Relaxed structures: SrRh2O6

In SrRh2O6, every Sr atom was replaced by Ca or Ba. Each began in the structure of SrRh2O6, and the atoms and the lattice relaxed within its symmetry.

SrRh2O6 (P-31m), spin-polarized, relaxed in TM (VASP) (doubtful):
{"group": "P-31m", "cell": {"a": 5.223, "c": 5.241}, "sites": [["O", "6k", 0, 0.3797, 0.2947], ["Rh", "2d", "1/3", "2/3", 0.5], ["Sr", "1a", 0, 0, 0]]}

CaRh2O6 (P-31m), spin-polarized, relaxed in r2SCAN (VASP):
{"group": "P-31m", "cell": {"a": 5.163, "c": 4.946}, "sites": [["Ca", "1a", 0, 0, 0], ["O", "6k", 0, 0.3654, 0.2879], ["Rh", "2d", "1/3", "2/3", 0.5]]}

CaRh2O6 (P-31m), spin-polarized, relaxed in TM (VASP):
{"group": "P-31m", "cell": {"a": 5.183, "c": 4.932}, "sites": [["Ca", "1a", 0, 0, 0], ["O", "6k", 0, 0.3644, 0.2842], ["Rh", "2d", "1/3", "2/3", 0.5]]}

BaRh2O6 (P-31m), relaxed in PBEsol (Quantum ESPRESSO):
{"group": "P-31m", "cell": {"a": 5.24, "c": 5.516}, "sites": [["Ba", "1a", 0, 0, 0], ["O", "6k", 0, 0.3948, 0.3044], ["Rh", "2d", "1/3", "2/3", 0.5]]}

BaRh2O6 (P-31m), relaxed in TM (VASP):
{"group": "P-31m", "cell": {"a": 5.256, "c": 5.536}, "sites": [["Ba", "1a", 0, 0, 0], ["O", "6k", 0, 0.3966, 0.3008], ["Rh", "2d", "1/3", "2/3", 0.5]]}

CaRh2O6 (P-31m), held on the lattice of SrRh2O6, spin-polarized, relaxed in r2SCAN (VASP):
{"group": "P-31m", "cell": {"a": 5.192, "c": 5.341}, "sites": [["Ca", "1a", 0, 0, 0], ["O", "6k", 0, 0.3652, 0.3009], ["Rh", "2d", "1/3", "2/3", 0.5]]}

CaRh2O6 (P-31m), held on the lattice of SrRh2O6, spin-polarized, relaxed in PBEsol (Quantum ESPRESSO) (doubtful):
{"group": "P-31m", "cell": {"a": 5.208, "c": 5.158}, "sites": [["Ca", "1a", 0, 0, 0], ["O", "6k", 0, 0.372, 0.2956], ["Rh", "2d", "1/3", "2/3", 0.5]]}

CaRh2O6 (P-31m), held on the lattice of SrRh2O6, spin-polarized, relaxed in TM (VASP):
{"group": "P-31m", "cell": {"a": 5.223, "c": 5.238}, "sites": [["Ca", "1a", 0, 0, 0], ["O", "6k", 0, 0.3636, 0.2955], ["Rh", "2d", "1/3", "2/3", 0.5]]}
